Relaxed structures from a DFT study of the reaction Si-O + H2O → Si-OH + H-O of one molecule with one Si-O bond in amorphous Na2Si2O5

They can include metastable forms, forms that only their symmetry keeps from distorting, and reference structures, such as a clean host or a free molecule. Many lattices were held, and may come from another functional. Learned potentials proposed many of the starting structures, and made any amorphous part.

A cell of the film (24 Na, 60 O and 24 Si atoms), relaxed in r2SCAN+rVV10:
108
Lattice="12.013 0.8759 -0.0353 0.8504 10.7735 -0.0115 -0.0292 -0.0181 11.2346" pbc="T T T"
O 8.963 8.123 0.065
O 1.029 2.991 0.218
Na 8.208 1.312 0.253
O 3.173 8.363 0.285
O 11.364 6.903 0.404
O 7.56 10.335 0.488
Na 2.988 1.564 0.551
Na 4.404 6.272 0.613
O 5.051 10.17 0.702
Na 7.622 5.844 0.804
O 7.324 3.399 0.879
Na 1.333 7.144 1.208
Si 8.334 9.094 1.175
Si 4.014 9.201 1.417
Si 0.931 3.134 1.79
O 9.584 5.554 1.849
O 4.933 4.008 1.949
Si 10.977 6.277 1.922
O 2.85 5.66 2.045
O 9.474 9.898 2.003
O 7.436 8.074 2.077
Si 6.429 3.263 2.21
O 12.013 2.765 2.323
O 12.239 5.351 2.341
O 4.837 8.091 2.28
O 2.976 10.065 2.319
O 6.022 1.63 2.383
O 2.447 3.031 2.47
Si 3.491 4.372 2.742
O 9.977 1.148 2.901
O 11.071 7.595 2.881
O 0.934 8.539 3.023
Si 6.212 8.35 3.171
Si 9.856 10.702 3.347
O 6.324 9.962 3.371
Si 11.268 1.969 3.491
O 7.122 3.79 3.551
Si 2.095 9.579 3.626
Si 6.066 0.656 3.656
Si 11.812 8.595 3.917
Na 8.805 5.28 3.955
O 8.516 11.263 4.095
O 0.35 0.086 4.192
O 3.713 4.472 4.333
O 10.642 9.715 4.361
Na 2.654 6.572 4.494
O 6.274 7.46 4.47
O 10.595 2.937 4.618
Na 2.751 2.251 4.673
O 3.011 8.96 4.74
O 5.152 1.249 4.83
Na 5.855 5.141 4.783
Na 8.217 2.571 5.237
O 12.52 8.034 5.182
O 10.551 5.511 5.414
Si 11.223 4.109 5.609
O 0.862 2.998 5.665
Na 4.649 8.233 6.197
Si 5.074 1.654 6.416
Na 1.62 8.762 6.44
O 6.257 2.773 6.527
Na 7.404 7.349 6.474
O 7.553 5.039 6.573
Na 9.989 9.946 6.734
O 3.638 2.168 6.771
Na 3.376 4.391 6.813
Na 0.449 5.682 6.77
O 2.904 6.747 6.864
O 8.952 1.468 7.109
O 11.128 3.669 7.216
O 6.32 11.108 7.272
Si 0.846 2.694 7.381
Si 6.78 3.989 7.477
Na 11.094 1.299 7.577
O 8.106 9.157 7.688
O 11.978 9.871 7.816
O 1.092 1.244 7.948
Na 9.485 5.068 7.854
O 1.451 3.998 8.042
O 5.69 7.168 7.97
O 5.432 4.532 8.25
Si 7.327 10.374 8.333
Si 2.723 6.998 8.409
Si 8.546 1.846 8.605
O 7.725 3.329 8.648
Na 3.173 0.898 8.676
O 1.139 6.762 8.872
O 2.965 8.581 8.854
Si 5.288 6.03 8.995
O 7.41 0.726 9.113
Si 12.139 8.956 9.082
O 3.637 6.04 9.377
Na 7.428 7.711 9.422
O 10.741 8.281 9.508
O 6.306 9.835 9.544
O 9.668 1.993 9.754
O 9.424 5.976 9.895
Na 1.375 4.686 10.099
Na 12.083 2.16 10.154
Si 2.445 9.252 10.274
Na 5.91 3.422 10.364
O 6.066 5.99 10.394
O 0.849 8.823 10.411
O 2.757 10.769 10.446
O 4.918 1.455 10.598
Si 10.125 7.22 10.562
Si 6.145 10.738 10.91
Na 9.346 3.981 11.075

A cell of the film with the gas or its products, at a minimum along the reaction's path (2 H, 24 Na, 61 O and 24 Si atoms), relaxed in r2SCAN+rVV10:
111
Lattice="11.727 -0.1606 0.0429 -0.1636 11.0935 -0.3904 0.0427 -0.3998 11.1736" pbc="T T T"
Si 6.14 8.729 -0.14
O 5.449 1.498 -0.023
O 4.581 8.651 0.228
Na 0.101 10.507 0.417
O 6.328 5.588 0.526
Na 0.769 6.945 0.649
Na 9.618 7.536 0.958
O 7.056 8.53 1.21
Na 10.906 2.682 1.299
O 2.977 6.763 1.316
O 1.034 1.546 1.369
Na 7.774 3.826 1.41
Na 2.138 4.515 1.523
Si 3.755 8.123 1.537
Si 5.23 1.669 1.677
O 3.608 1.315 1.81
O -0.062 5.008 1.791
O 5.538 3.211 1.921
O 11.442 8.527 1.879
O 2.844 9.406 1.974
Na 4.917 5.417 2.118
O 6.149 0.63 2.43
Si 2.138 1.565 2.508
O 4.904 7.962 2.708
O 9.448 6.095 2.763
Si 6.515 8.27 2.77
Na 8.204 0.14 3.041
O 9.201 2.189 3.075
Si 10.939 5.407 3.109
O 2.196 2.975 3.33
O 6.975 6.757 3.285
Si 2.345 9.988 3.391
Si 11.529 8.294 3.453
O 1.841 0.345 3.587
O 6.981 9.431 3.718
O 0.008 6.812 3.781
Si 8.28 6.014 3.931
O 7.941 4.378 3.95
O 3.946 4.871 3.989
O 1.286 8.963 4.057
Si 9.2 3.279 4.201
Na 5.923 3.416 4.187
O 10.527 4.27 4.258
O 10.462 8.959 4.418
Na 5.603 0.169 4.477
Si 3.218 3.545 4.528
O 3.519 10.149 4.502
Na 2.134 6.566 4.769
Na 5.209 6.432 4.938
O 4.162 2.36 5.055
Na 8.475 8.933 5.239
O 8.631 6.565 5.363
Na 0.135 10.394 5.612
O 2.209 4.129 5.691
O 8.993 2.775 5.764
O 3.887 7.889 5.898
Si 3.874 9.456 5.95
Na 10.665 7.373 6.198
O 5.268 10.296 6.268
O 7.629 0.625 6.541
O 0.44 5.878 6.617
Na 9.942 4.859 6.684
Si 1.208 4.527 6.876
O 5.612 5.404 6.873
Si 8.128 2.121 6.982
Na 3.924 1.434 7.054
O 0.252 3.199 7.128
O 2.832 10.113 7.06
Si 6.676 10.57 7.054
O 6.779 2.997 7.166
Na 7.307 6.95 7.321
O 7.553 9.29 7.297
Na 3.752 6.471 7.625
O 11.427 8.981 7.59
Si 5.88 4.196 7.843
O 0.206 0.603 7.853
O 9.376 6.624 8.124
O 2.138 4.724 8.248
O 9.053 2.024 8.315
Si 0.579 2.111 8.288
O 4.509 3.421 8.404
Na 0.709 7.236 8.457
O 2.201 2.183 8.59
Na 9.274 8.742 8.633
Si 11.597 10.225 8.567
Si 2.722 9.642 8.657
O 6.411 0.313 8.814
O 2.756 8.089 8.857
O 10.039 4.33 9.005
Si 3 3.609 9.094
O 6.748 4.659 9.151
O 1.376 10.364 9.288
O 3.949 10.466 9.398
Si 9.862 5.908 9.465
O 11.412 2.276 9.641
Si 9.847 2.832 9.562
H 3.567 6.881 9.711
O 10.467 10.391 9.687
O 3.956 5.978 9.865
O 6.637 7.247 9.912
Si 5.605 -0.154 10.156
O 11.086 6.581 10.221
Na 8.635 0.366 10.307
Si 7.044 5.697 10.387
O 6.445 9.804 10.386
O 8.653 5.814 10.6
O 3.047 3.503 10.665
Na 2.555 1.19 10.812
Na 5.322 3.388 10.844
H 3.713 5.81 10.797
O 9.127 2.513 10.929

A cell of the film with the gas or its products, at a minimum along the reaction's path (2 H, 24 Na, 61 O and 24 Si atoms), relaxed in r2SCAN+rVV10:
111
Lattice="11.727 -0.1606 0.0429 -0.1636 11.0935 -0.3904 0.0427 -0.3998 11.1736" pbc="T T T"
Si 6.079 8.655 -0.185
O 5.471 1.465 -0.01
H 3.21 4.773 0.086
O 4.517 8.538 0.162
Na 0.08 10.527 0.384
O 6.431 5.514 0.478
Na 0.751 6.949 0.604
Na 9.624 7.535 0.929
Na 10.948 2.744 1.199
O 2.94 6.663 1.24
O 6.986 8.457 1.17
O 1.016 1.544 1.371
Na 7.811 3.799 1.43
Si 3.704 8.029 1.481
Si 5.219 1.68 1.678
O 3.591 1.352 1.81
O 11.651 4.902 1.843
O 5.541 3.225 1.87
O 11.425 8.542 1.868
O 2.807 9.312 1.952
Na 2.109 4.728 2.108
Na 5.026 5.413 2.084
O 6.122 0.67 2.483
Si 2.112 1.544 2.514
O 9.387 6.085 2.728
O 4.848 7.875 2.658
Si 6.454 8.221 2.737
Na 8.181 0.144 3.039
O 9.183 2.218 3.019
Si 10.887 5.444 3.103
O 6.911 6.715 3.282
O 2.124 2.892 3.435
Si 11.496 8.336 3.446
Si 2.347 9.933 3.369
O 1.84 0.282 3.547
O 6.917 9.398 3.667
O -0.074 6.854 3.797
O 3.891 4.801 3.865
Si 8.238 6.004 3.92
O 7.919 4.366 3.975
O 1.271 8.942 4.064
Si 9.197 3.277 4.176
Na 5.907 3.373 4.158
O 10.505 4.288 4.239
O 10.447 9.055 4.394
Na 5.573 0.206 4.519
O 3.527 10.112 4.47
Si 3.196 3.525 4.561
Na 5.087 6.376 4.918
Na 2.012 6.769 4.974
O 4.153 2.368 5.117
Na 8.437 8.95 5.182
O 8.634 6.596 5.321
Na 0.122 10.55 5.576
O 9.045 2.73 5.726
O 2.241 4.218 5.704
O 3.908 7.92 5.937
Si 3.875 9.488 5.956
Na 10.655 7.466 6.183
O 5.26 10.345 6.273
O 7.67 0.603 6.54
Na 9.985 4.897 6.621
O 0.431 5.955 6.575
O 5.629 5.384 6.839
Si 1.237 4.635 6.885
Si 8.169 2.11 6.952
O 2.821 10.154 7.048
O 6.819 2.987 7.091
Si 6.684 10.571 7.051
Na 3.846 1.494 7.162
O 0.303 3.309 7.182
Na 7.344 6.942 7.261
O 7.531 9.266 7.266
O 11.443 9.131 7.539
Si 5.925 4.173 7.802
Na 3.991 6.694 7.816
O 0.341 0.759 7.903
O 9.434 6.712 8.055
O 2.16 4.905 8.229
O 9.086 2.04 8.29
Si 0.677 2.275 8.382
O 4.587 3.354 8.405
Na 0.725 7.322 8.414
Si -0.094 10.511 8.506
Na 9.315 8.831 8.569
Si 2.709 9.676 8.653
O 6.466 0.3 8.837
O 2.265 2.443 8.754
O 10 4.389 8.935
O 2.734 8.136 8.876
Si 3.183 3.973 9.133
O 6.861 4.624 9.076
O 1.388 10.428 9.305
Si 9.887 5.974 9.393
O 3.949 10.517 9.362
Si 9.839 2.898 9.528
O 4.123 5.361 9.644
O 10.478 10.495 9.649
O 11.413 2.392 9.684
O 6.538 7.177 9.85
Si 5.611 -0.173 10.149
H 3.688 6.046 10.179
O 11.121 6.606 10.167
Na 8.641 0.435 10.275
Si 7.082 5.667 10.324
O 6.392 9.743 10.381
O 8.672 5.931 10.517
Na 5.526 3.304 10.745
Na 2.546 1.237 10.813
O 2.956 3.574 10.786
O 9.091 2.591 10.885

A cell of the film after the reaction (2 H, 24 Na, 61 O and 24 Si atoms), relaxed in r2SCAN+rVV10:
111
Lattice="11.727 -0.1606 0.0429 -0.1636 11.0935 -0.3904 0.0427 -0.3998 11.1736" pbc="T T T"
Si 6.043 8.533 -0.191
O 5.752 1.222 0.219
O 4.506 8.632 0.251
Na 0.224 10.411 0.317
O 6.613 5.169 0.546
Na 0.822 6.79 0.563
O 4.203 3.147 0.966
Na 9.652 7.57 0.965
O 6.991 8.374 1.135
O 2.998 6.646 1.243
O 1.232 1.447 1.339
Na 11.03 2.6 1.374
Na 7.931 3.583 1.545
Si 3.705 8.022 1.541
Si 4.974 1.905 1.604
Na 2.247 4.421 1.621
O -0.011 4.947 1.803
Na 4.859 5.228 1.823
O 11.506 8.513 1.87
O 2.764 9.249 2.054
O 3.779 0.906 2.195
Si 2.222 1.407 2.576
O 6.15 2.004 2.685
O 9.486 6.075 2.732
O 4.881 7.843 2.69
Si 6.463 8.287 2.715
Na 7.895 0.484 3.05
O 9.29 2.237 3.062
Si 10.982 5.395 3.095
O 2.276 2.837 3.348
O 7.067 6.9 3.373
Si 11.509 8.281 3.443
O 6.819 9.628 3.47
Si 2.307 9.896 3.455
O 1.752 0.236 3.649
O 4.22 4.639 3.825
O 0.019 6.811 3.766
O 7.976 4.398 3.95
Si 8.34 6.036 3.926
Si 9.255 3.317 4.203
O 1.233 8.926 4.167
Na 5.177 0.562 4.296
O 10.578 4.291 4.275
O 10.394 8.956 4.35
Si 3.265 3.543 4.499
O 3.528 10.088 4.505
Na 6.017 3.435 4.625
Na 5.133 6.359 4.913
Na 2.039 6.846 4.966
Na 8.337 8.956 5.057
O 4.054 2.39 5.284
O 2.181 4.446 5.371
O 8.729 6.548 5.361
Na 0.007 10.566 5.479
O 9.061 2.788 5.754
O 4.093 7.96 6.029
Si 3.986 9.526 5.986
Na 10.68 7.481 6.187
O 5.33 10.478 6.229
O 7.816 0.607 6.619
O 0.468 6.011 6.607
Si 1.347 4.706 6.728
Na 10.063 4.932 6.664
O 5.667 5.352 6.889
Si 8.219 2.142 6.986
O 6.806 2.938 7.084
O 0.468 3.34 7.059
O 2.949 10.19 7.092
Si 6.74 10.594 7.053
Na 7.389 6.904 7.239
O 7.524 9.242 7.218
Na 3.948 1.451 7.266
O 11.509 9.14 7.497
O 0.374 0.765 7.786
Si 5.929 4.127 7.843
O 2.434 4.929 7.941
Na 4.112 6.699 8.029
O 9.443 6.727 8.083
Si 0.765 2.268 8.239
O 9.133 2.143 8.325
Na 0.8 7.356 8.441
Si -0.035 10.539 8.438
O 4.595 3.341 8.465
Na 9.366 8.863 8.503
O 2.335 2.41 8.679
Si 2.783 9.736 8.686
O 6.535 0.282 8.89
O 2.802 8.202 8.943
O 10.122 4.446 9.022
Si 3.096 4.005 9.132
O 6.925 4.51 9.103
O 1.435 10.502 9.258
Si 9.913 6.036 9.436
O 3.992 10.613 9.443
O 11.537 2.42 9.574
Si 9.955 2.939 9.557
O 10.532 10.542 9.57
O 4.082 5.131 9.936
O 6.374 6.919 9.962
Si 5.704 -0.26 10.204
Na 8.736 0.477 10.187
O 11.122 6.722 10.203
O 6.432 9.534 10.235
H 1.147 3.653 10.317
Si 7.128 5.496 10.408
Na 5.681 3.111 10.521
O 2.025 4.041 10.482
O 8.678 5.956 10.54
H 3.639 5.605 10.673
Na 2.618 1.342 10.773
O 9.275 2.561 10.931

A cell of the film after the gas was taken out (24 Na, 60 O and 24 Si atoms), relaxed in r2SCAN+rVV10:
108
Lattice="11.727 -0.1606 0.0429 -0.1636 11.0935 -0.3904 0.0427 -0.3998 11.1736" pbc="T T T"
Si 5.988 8.566 -0.163
O 5.51 1.439 0.01
O 4.449 8.358 0.224
Na 0.08 10.547 0.391
O 6.352 5.508 0.533
Na 0.765 6.988 0.647
Na 9.612 7.533 0.957
O 6.956 8.431 1.159
Na 10.896 2.692 1.303
O 1.052 1.584 1.37
Na 7.784 3.788 1.458
Na 2.101 4.535 1.45
Si 3.673 8.064 1.632
Si 5.249 1.64 1.699
O 2.795 6.759 1.668
O 3.621 1.302 1.793
O 11.64 4.859 1.813
O 5.548 3.184 1.928
O 11.421 8.561 1.865
O 2.889 9.467 1.967
Na 4.881 5.391 2.093
O 6.163 0.622 2.483
Si 2.164 1.593 2.503
O 9.429 6.084 2.755
O 4.877 7.967 2.759
Si 6.494 8.225 2.751
Na 8.236 0.13 3.04
O 9.22 2.199 3.054
Si 10.932 5.421 3.096
O 2.256 3.018 3.294
O 6.949 6.716 3.281
Si 11.531 8.318 3.437
Si 2.361 10.022 3.384
O 1.862 0.386 3.597
O 7.026 9.391 3.661
O -0.009 6.834 3.767
Si 8.267 5.998 3.929
O 7.951 4.356 3.976
O 4.058 4.854 4.027
O 1.298 8.982 4.019
Si 9.227 3.274 4.197
Na 5.942 3.353 4.185
O 10.541 4.28 4.253
O 10.479 8.989 4.415
Na 5.652 0.076 4.495
Si 3.25 3.566 4.53
Na 2.263 6.574 4.509
O 3.521 10.153 4.515
Na 5.237 6.418 5.02
O 4.137 2.356 5.092
Na 8.487 8.925 5.223
O 8.627 6.567 5.352
O 2.189 4.206 5.619
Na 0.173 10.407 5.6
O 9.056 2.729 5.751
O 3.922 7.906 5.953
Si 3.859 9.468 5.972
Na 10.7 7.389 6.175
O 5.244 10.336 6.305
O 7.644 0.609 6.57
Na 10.028 4.851 6.675
O 0.468 5.935 6.689
Si 1.284 4.608 6.874
Na 3.893 1.355 7.026
Si 8.163 2.111 6.966
O 5.6 5.431 6.994
O 2.785 10.142 7.042
O 6.823 3.017 7.079
Si 6.674 10.555 7.073
O 0.318 3.285 7.156
Na 7.337 6.937 7.298
O 7.529 9.254 7.272
O 11.387 9.041 7.574
O 0.164 0.665 7.815
Si 5.913 4.146 7.841
Na 3.855 6.645 7.847
O 9.393 6.644 8.099
O 2.306 4.756 8.207
O 9.055 2.046 8.321
Si 0.574 2.154 8.28
O 4.56 3.325 8.38
Na 0.699 7.322 8.466
Si 11.545 10.292 8.54
O 2.199 2.175 8.597
Na 9.268 8.761 8.609
Si 2.66 9.699 8.653
O 6.453 0.261 8.868
O 2.707 8.165 8.904
Si 3.051 3.556 9.04
O 10.036 4.355 9.003
O 6.772 4.523 9.186
O 1.317 10.448 9.268
Si 9.868 5.937 9.446
O 3.874 10.585 9.364
O 11.418 2.311 9.642
Si 9.849 2.86 9.567
O 10.41 10.455 9.655
O 6.473 7.092 9.866
Si 5.562 -0.197 10.163
O 11.079 6.611 10.219
Na 8.589 0.43 10.272
Si 7.051 5.612 10.385
O 6.246 9.646 10.371
O 3.126 3.607 10.607
O 8.64 5.861 10.566
Na 2.558 1.196 10.814
O 9.127 2.546 10.933
Na 5.363 3.308 10.858

A cell of the film with the gas or its products, at a minimum along the reaction's path (2 H, 24 Na, 61 O and 24 Si atoms), relaxed in r2SCAN+rVV10:
111
Lattice="10.5863 -0.2178 0.1913 -0.2059 11.5864 0.1078 0.2022 0.1109 12.012" pbc="T T T"
Si 6.322 3.068 0.145
O 6.362 1.407 0.312
O 4.804 3.461 0.642
Na 1.674 2.963 0.831
Na 0.973 6.099 0.797
O 2.076 0.645 0.923
O 9.916 2.407 0.899
Si 9.127 3.757 1.063
O 7.488 3.605 1.19
Si 4.194 4.922 1.209
Na 3.898 11.128 1.245
O 3.877 8.144 1.347
Na 10.176 0.25 1.51
O 9.154 9.703 1.459
O 2.643 4.83 1.58
O 5.198 5.386 2.339
O 8.732 7.214 2.34
O 9.51 4.607 2.463
H 1.749 1.482 2.583
O 1.624 7.817 2.734
Si 8.823 8.849 2.73
Si 3.24 8.225 2.847
O 1.614 2.337 3.04
Na 6.088 3.491 3.077
Na 6.117 7.171 3.102
O 3.179 9.854 3.132
H 2.553 2.652 3.194
Si 9.062 5.928 3.281
O 7.43 9.159 3.522
O 4.077 2.871 3.809
O 10.037 8.889 3.877
Na 3.551 5.167 3.967
O 4.018 7.459 3.977
Si 0.572 7.955 3.971
O 7.739 5.689 4.189
O 10.349 6.31 4.217
O 5.387 10.564 4.28
Na 0.18 3.551 4.357
O 3.317 0.359 4.494
Si 3.797 10.486 4.51
Si 6.847 10.04 4.82
O 7.773 11.381 4.946
Si 3.879 1.817 4.961
O 6.905 3.454 5.194
O 1.207 8.229 5.406
O 9.921 1.576 5.517
Si 7.618 4.893 5.635
O 5.258 1.467 5.782
O 3.417 9.624 5.807
Si 8.829 0.574 6.048
O 2.792 2.318 6.076
O 6.733 9.13 6.117
O 1.348 4.503 6.179
Na 4.719 7.752 6.161
Na 1.137 0.593 6.269
Si 6.433 2.389 6.341
O 3.999 4.684 6.427
O 8.964 4.688 6.375
Na 9.784 9.203 6.441
O 6.415 5.705 6.47
Na 0.137 6.258 6.607
Si 2.138 8.957 6.642
Si 2.63 3.808 6.737
O 7.621 1.463 6.902
O 9.089 11.082 7.218
O 1.261 10.087 7.318
Na 10.154 3.077 7.421
Si 5.313 4.877 7.402
O 5.943 3.342 7.598
O 2.723 7.814 7.575
Na 7.328 7.602 7.763
O 9.539 7.582 7.853
Na 7.04 10.651 7.99
O 0.72 1.613 8.331
O 2.672 3.498 8.388
O 3.324 0.925 8.465
O 4.985 5.577 8.764
Si 2.125 2.005 8.89
Na 7.686 2.627 9.049
Na 10.366 10.761 9.013
Na 2.685 6.189 9.095
O 4.795 10.374 9.131
Si 9.816 7.357 9.395
Si 4.213 0.12 9.532
O 0.326 6.259 9.479
Na 1.994 9.037 9.502
O 9.561 3.676 9.576
O 7.034 9.003 9.602
Na 4.608 3.535 9.981
O 8.588 6.327 10.019
O 5.372 1.148 10.059
O 8.022 0.562 10.212
Si 9.676 5.074 10.273
O 10.237 8.627 10.253
Si 5.704 9.51 10.258
Na 6.389 6.075 10.487
Na 10.006 1.705 10.607
O 2.217 2.031 10.556
O 6.745 3.736 10.705
O 4.773 8.342 10.833
O 3.025 11.192 10.851
Si 6.653 0.584 10.99
O 0.366 11.52 11.129
Na 8.645 9.963 11.217
Si 1.986 0.557 11.388
O 2.293 7.67 11.446
O 5.947 10.628 11.494
O 9.809 4.963 11.933
O 4.476 6.059 11.878
Si 3.811 7.566 11.887
Na 0.605 9.29 12.038

A cell of the film with the gas or its products, at a minimum along the reaction's path (2 H, 24 Na, 61 O and 24 Si atoms), relaxed in r2SCAN+rVV10:
111
Lattice="10.5863 -0.2178 0.1913 -0.2059 11.5864 0.1078 0.2022 0.1109 12.012" pbc="T T T"
O 6.32 1.393 0.23
Na 1.043 5.824 0.542
O 4.768 3.445 0.65
O 2.36 0.584 0.826
O 9.839 2.38 0.917
Si 9.072 3.73 1.066
Na 4.003 10.896 1.114
O 7.428 3.588 1.165
Si 4.194 4.92 1.227
O 3.859 8.178 1.314
Na 10.4 0.308 1.545
O 9.198 9.756 1.462
O 2.667 4.799 1.681
Na 2.483 2.538 1.897
O 5.238 5.392 2.317
O 8.694 7.263 2.313
O 9.414 4.608 2.469
O 1.624 7.855 2.735
Si 8.824 8.895 2.713
Si 3.238 8.237 2.829
Na 6.081 3.459 3.049
Na 6.122 7.203 3.048
O 3.208 9.866 3.116
Si 9.021 5.971 3.24
O 0.857 1.394 3.265
H 1.578 0.798 3.529
O 7.418 9.221 3.484
O 4.021 2.821 3.654
Na 3.574 5.171 3.944
O 4.035 7.47 3.946
O 10.014 8.892 3.887
Si 0.557 7.958 3.954
H 0.227 1.497 4.059
O 7.718 5.781 4.198
O 10.337 6.309 4.162
O 5.382 10.605 4.326
O 3.268 0.358 4.486
Si 3.789 10.495 4.505
Na 10.578 3.683 4.685
Si 6.865 10.083 4.801
Si 3.843 1.85 4.867
O 7.792 11.431 4.897
O 6.889 3.512 5.159
O 9.917 1.659 5.442
O 1.177 8.215 5.403
Si 7.616 4.94 5.615
O 5.225 1.538 5.705
O 3.385 9.627 5.791
Si 8.828 0.633 5.992
O 2.738 2.375 5.955
Na 4.732 7.79 6.144
O 6.809 9.175 6.105
O 1.354 4.578 6.208
Na 1.153 0.564 6.341
Si 6.412 2.429 6.289
O 8.995 4.696 6.294
O 4.028 4.687 6.362
Na 9.734 9.21 6.441
O 6.439 5.726 6.505
Si 2.112 8.947 6.631
Si 2.643 3.839 6.688
Na 0.143 6.318 6.651
O 7.617 1.505 6.827
O 9.16 11.172 7.155
O 1.235 10.068 7.321
Si 5.305 4.882 7.394
Na 10.179 3.125 7.479
O 5.943 3.352 7.569
O 2.711 7.807 7.558
Na 7.332 7.595 7.759
O 9.528 7.608 7.883
Na 7.149 10.653 8.013
O 3.359 0.883 8.307
O 0.759 1.635 8.309
O 2.73 3.479 8.315
O 4.935 5.573 8.748
Si 2.198 1.981 8.816
Na 7.637 2.619 9.04
O 4.852 10.325 9.03
Na 2.661 6.207 9.09
Na 10.369 10.809 9.05
Si 4.238 0.073 9.392
Si 9.786 7.378 9.431
O 0.285 6.266 9.516
Na 1.976 9.062 9.494
O 9.503 3.692 9.563
O 7.067 8.972 9.583
O 5.386 1.107 9.939
O 8.545 6.346 10.027
Na 4.488 3.542 10.06
O 8.028 0.547 10.155
Si 5.721 9.481 10.202
Si 9.617 5.081 10.283
O 10.217 8.649 10.283
O 2.385 2.005 10.456
Na 6.34 6.068 10.469
Na 10.049 1.74 10.67
O 6.669 3.744 10.677
O 3.03 11.116 10.673
O 4.793 8.318 10.807
Si 6.644 0.572 10.912
O 0.449 11.59 11.148
Si 2.116 0.572 11.329
Na 8.651 10.004 11.269
O 2.292 7.656 11.4
O 5.949 10.612 11.428
O 9.736 4.948 11.934
O 4.429 6.045 11.887
Si 3.803 7.568 11.862
Si 6.479 3.165 12.126
Na 0.634 9.322 12.051

A cell of the film with the gas or its products, at a minimum along the reaction's path (2 H, 24 Na, 61 O and 24 Si atoms), relaxed in r2SCAN+rVV10:
111
Lattice="10.5863 -0.2178 0.1913 -0.2059 11.5864 0.1078 0.2022 0.1109 12.012" pbc="T T T"
O 6.453 1.364 0.23
O 4.907 3.406 0.653
Na 1.147 5.859 0.694
O 2.069 0.527 0.902
O 10.012 2.374 1.032
O 7.565 3.562 1.101
Si 9.203 3.721 1.077
Si 4.254 4.837 1.226
Na 3.86 11.029 1.161
O 3.92 8.09 1.345
O 9.146 9.702 1.425
Na 10.233 0.18 1.538
Na 1.648 2.6 1.578
O 2.752 4.566 1.739
O 5.266 5.363 2.32
O 8.748 7.211 2.286
O 9.506 4.603 2.472
Si 8.821 8.841 2.69
O 1.694 7.817 2.767
H 3.409 3.401 2.936
Si 3.307 8.233 2.853
Na 6.195 3.407 2.977
Na 6.166 7.18 3.005
O 3.284 9.854 3.095
Si 9.072 5.95 3.253
O 7.406 9.121 3.463
O 4.047 3.029 3.595
O 10.043 8.877 3.831
O 1.788 2.298 3.856
O 4.115 7.495 3.982
Si 0.592 7.963 3.956
Na 3.751 5.314 4.113
H 1.014 1.839 4.24
O 7.758 5.761 4.182
O 10.377 6.308 4.181
O 5.413 10.621 4.337
O 3.209 0.335 4.395
Si 3.81 10.54 4.494
Na 0.072 3.891 4.577
Si 3.368 1.942 4.661
Si 6.886 10.039 4.764
O 7.911 11.314 4.773
O 6.878 3.51 5.077
O 4.999 1.705 5.37
O 9.896 1.652 5.399
O 1.185 8.24 5.409
Si 7.61 4.898 5.59
O 3.387 9.669 5.78
Si 8.791 0.623 5.901
O 2.754 2.374 6.136
Si 6.231 2.378 6.088
O 6.822 9.164 6.091
Na 4.749 7.851 6.17
O 8.976 4.665 6.3
Na 1.084 0.573 6.379
O 1.319 4.589 6.373
O 3.961 4.74 6.427
O 6.422 5.69 6.463
Na 9.699 9.237 6.465
O 7.414 1.382 6.593
Na 0.088 6.32 6.644
Si 2.127 8.984 6.628
Si 2.618 3.84 6.808
O 9.098 11.223 7.147
O 1.217 10.075 7.326
O 5.874 3.279 7.45
Si 5.309 4.842 7.374
Na 10.16 3.092 7.47
O 2.745 7.853 7.556
Na 7.289 7.589 7.737
O 9.474 7.596 7.888
Na 7.087 10.702 7.983
O 0.724 1.645 8.35
O 3.303 0.866 8.431
O 2.722 3.486 8.445
O 5.012 5.514 8.759
Si 2.151 1.985 8.896
Na 7.621 2.613 8.903
Na 2.669 6.154 8.986
Na 10.31 10.789 9.013
O 4.764 10.298 9.125
O 0.307 6.247 9.449
Si 9.782 7.351 9.423
Si 4.173 0.051 9.508
Na 1.95 9.024 9.49
O 7.045 8.983 9.543
O 9.498 3.667 9.567
O 5.325 1.084 10.048
Na 4.549 3.508 10.025
O 7.986 0.523 10.063
O 8.587 6.313 10.091
Si 5.716 9.454 10.227
Si 9.68 5.053 10.276
O 10.23 8.617 10.27
O 2.264 1.979 10.549
Na 6.375 6.037 10.48
Na 9.999 1.709 10.6
O 6.731 3.696 10.627
O 4.86 8.239 10.848
O 2.971 11.109 10.807
Si 6.654 0.537 10.908
O 0.325 11.532 11.095
Na 8.657 9.965 11.213
Si 1.966 0.525 11.366
O 2.314 7.663 11.446
O 5.974 10.581 11.453
O 9.907 4.889 11.923
O 4.372 5.967 11.905
Si 3.828 7.529 11.885
Na 0.618 9.27 12.042
Si 6.595 3.13 12.082
